Relaxed surfaces of GeGa2SbAs (Imm2)

Miller indices refer to the conventional cell with roughly a = 4.1 Å, b = 20.6 Å, c = 5.8 Å. A slab's termination, or an adsorbate's site, needn't be the most stable one. Unless it was free, the lattice is the bulk crystal's, which may come from another functional.

A (010) slab (4 As, 8 Ga, 4 Ge and 4 Sb atoms), relaxed in r2SCAN+rVV10 with the first 9 atoms held:
20
Lattice="4.1188 0 0 0 5.839 0 0 0 32.9083" pbc="T T F"
Ge 2.059 1.343 13.302
Ge 0 5.815 13.302
Ga 2.059 2.679 15.345
Sb 0 4.284 15.442
As 2.059 1.424 17.466
Ga 0 0.044 17.553
Ga 2.059 2.963 19.377
As 0 4.344 19.464
Sb 2.059 1.365 21.488
As 0 4.457 6.957
Ga 2.059 3.326 7.666
Ga 0 0.012 8.987
As 2.059 1.392 9.132
Sb 0 4.297 11.153
Ga 2.059 2.682 11.259
Ga 0 5.596 21.567
Ge 0 4.228 23.598
Ge 2.059 2.861 23.688
Ga 0 0.176 25.219
Sb 2.059 1.559 26.02

A (010) slab (4 As, 8 Ga, 4 Ge and 4 Sb atoms), relaxed in r2SCAN+rVV10:
20
Lattice="4.1188 0 0 0 5.839 0 0 0 33.1087" pbc="T T F"
As 2.059 1.565 7.001
Ga 0 0.387 7.596
Ga 2.059 2.584 9.273
Sb 0 4.202 9.274
Ge 2.059 1.297 11.364
Ge 0 5.762 11.411
Ga 2.059 2.623 13.418
Sb 0 4.226 13.546
As 2.059 1.369 15.545
Ga 0 5.83 15.654
Ga 2.059 2.91 17.455
As 0 4.289 17.563
Sb 2.059 1.307 19.562
Ga 0 5.543 19.691
Ge 2.059 2.843 21.698
Ge 0 4.216 21.745
Sb 2.059 1.282 23.834
Ga 0 5.503 23.836
Ga 2.059 3.307 25.513
As 0 4.485 26.108

A (100) slab (10 As, 20 Ga, 10 Ge and 10 Sb atoms), relaxed in r2SCAN+rVV10:
50
Lattice="5.839 0 0 0 20.6526 0 0 0 22.5177" pbc="T T F"
Sb 4.272 2.11 6.8
Ge 3.972 10.326 6.802
Sb 4.272 18.542 6.8
As 4.268 6.16 7.002
As 4.268 14.493 7.002
Ga 5.294 8.345 7.469
Ga 5.294 12.307 7.469
Ge 5.517 0 7.661
Ga 5.555 4.259 7.676
Ga 5.555 16.394 7.676
Ga 2.831 2.059 9.097
Sb 1.479 8.211 9.15
Ge 3.067 10.326 9.147
Sb 1.479 12.442 9.15
Ga 2.831 18.593 9.097
Ge 1.513 0 9.223
As 1.574 4.177 9.229
Ga 3.108 6.126 9.169
Ga 3.108 14.527 9.169
As 1.574 16.476 9.229
Ge 0.074 0 11.259
Sb 4.378 2.143 11.259
Ga 0.168 4.249 11.259
As 4.451 6.167 11.259
Ga 5.723 8.297 11.259
Ge 4.348 10.326 11.259
Ga 5.723 12.356 11.259
As 4.451 14.485 11.259
Ga 0.168 16.404 11.259
Sb 4.378 18.509 11.259
Ge 1.513 0 13.294
As 1.574 4.177 13.289
Ga 3.108 6.126 13.349
Ga 3.108 14.527 13.349
As 1.574 16.476 13.289
Ga 2.831 2.059 13.421
Sb 1.479 8.211 13.368
Ge 3.067 10.326 13.371
Sb 1.479 12.442 13.368
Ga 2.831 18.593 13.421
Ga 5.555 4.259 14.841
Ga 5.555 16.394 14.841
Ge 5.517 0 14.856
Ga 5.294 8.345 15.049
Ga 5.294 12.307 15.049
As 4.268 6.16 15.516
As 4.268 14.493 15.516
Sb 4.272 2.11 15.718
Ge 3.972 10.326 15.715
Sb 4.272 18.542 15.718

A (152) slab (10 As, 20 Ga, 10 Ge and 10 Sb atoms), relaxed in r2SCAN+rVV10 with the first 10 atoms held:
50
Lattice="10.0972 0 0 3.3522 11.9201 0 0 0 22.8057" pbc="T T F"
Ga 9.966 0.083 11.267
Sb 2.469 7.13 11.343
Ga 9.958 7.274 11.289
Sb 2.477 0.108 11.418
As 9.241 2.432 11.44
Ga 3.394 4.65 11.418
As 5.872 4.758 11.406
Ge 6.715 9.55 11.431
Ge 9.186 9.588 11.365
Ga 6.762 2.475 11.539
Ge 2.492 0.315 6.836
Sb 9.437 9.702 6.937
Sb 9.449 2.638 6.992
As 2.517 7.162 7.108
As 5.858 4.975 7.158
Ga 6.894 10.125 7.559
Ge 0.217 0.254 7.712
Ga 6.933 2.879 7.674
Ga 10.303 7.353 7.788
Ga 3.527 5.104 7.878
Ga 3.143 1.205 9.096
Ga 3.223 8.415 9.138
Sb 5.858 8.364 9.222
Ga 6.687 5.854 9.314
Ge 10.057 10.716 9.323
Ge 12.522 10.735 9.294
Sb 5.794 1.268 9.351
As 2.458 3.566 9.42
Ga 10.08 3.62 9.419
As 9.167 5.908 9.383
Sb 9.166 5.946 13.446
Ge 5.8 8.341 13.423
Ga 9.895 10.758 13.414
As 5.893 1.224 13.5
Ga 10.159 3.48 13.499
As 2.532 3.559 13.461
Ga 6.502 5.988 13.495
Sb 12.521 10.78 13.463
Ga 3.419 1.272 13.642
Ge 3.323 8.306 13.554
Ga 6.757 9.907 15.013
Ga 0.355 0.45 15.09
Ga 7.062 2.661 15.063
Ga 3.452 5.154 15.069
Ge 10.417 7.522 15.093
As 2.668 0.19 15.736
As 9.42 2.551 15.665
Ge 2.655 7.389 15.827
Sb 9.265 9.747 15.837
Sb 5.945 4.887 15.868

A (011) slab (12 As, 24 Ga, 12 Ge and 12 Sb atoms), relaxed in r2SCAN+rVV10 with the first 30 atoms held:
60
Lattice="8.2377 0 0 2.0594 10.7311 0 0 0 31.1363" pbc="T T F"
As 4.119 8.7 11.722
As 8.238 8.7 11.722
Ga 2.059 0.351 12.352
Ga 6.178 0.351 12.352
Sb 4.119 4.813 12.759
Sb 8.238 4.813 12.759
Ga 4.119 7.28 13.723
Ga 8.238 7.28 13.723
Sb 4.119 0.695 13.923
Sb 8.238 0.695 13.923
Ge 4.119 3.171 14.814
Ge 8.238 3.171 14.814
As 2.059 7.572 15.075
As 6.178 7.572 15.075
Ga 2.059 9.829 16.036
Ga 6.178 9.829 16.036
Ge 2.059 3.543 16.13
Ge 6.178 3.543 16.13
Ga 2.059 5.872 16.859
Ga 6.178 5.872 16.859
As 4.119 10.288 17.341
As 8.238 10.288 17.341
Ga 2.059 1.94 17.971
Ga 6.178 1.94 17.971
Sb 4.119 6.402 18.378
Sb 8.238 6.402 18.378
Ga 4.119 8.868 19.341
Ga 8.238 8.868 19.341
Sb 4.119 2.283 19.542
Sb 8.238 2.283 19.542
Sb 8.564 3.221 7.144
Ga 2.758 3.607 8.221
Sb 2.626 9.842 8.163
Sb 5.555 9.952 8.195
Ga 8.102 5.291 8.694
Ge 8.263 1.524 9.195
Ge 3.985 1.638 9.243
As 5.929 6.032 9.338
As 2.121 5.944 9.351
Ga 2.125 8.333 10.325
Ga 6.153 8.3 10.321
Ge 6.142 1.964 10.471
Ge 1.96 2.015 10.644
Ga 6.169 4.357 11.137
Ga 2.043 4.367 11.245
Ge 4.099 4.795 20.454
Ge 8.234 4.793 20.474
As 6.21 9.149 20.652
As 2.027 9.19 20.669
Ga 4.19 0.641 21.669
Ga 8.172 0.717 21.688
Ge 2.032 5.103 21.896
Ge 6.174 5.144 21.855
Ga 2.521 7.522 22.377
Ga 5.713 7.526 22.397
As 2.057 0.736 22.998
Ga 5.477 3.116 23.082
As 6.195 0.853 23.162
Ga 2.951 3.105 23.153
Sb 4.125 8.817 24.063
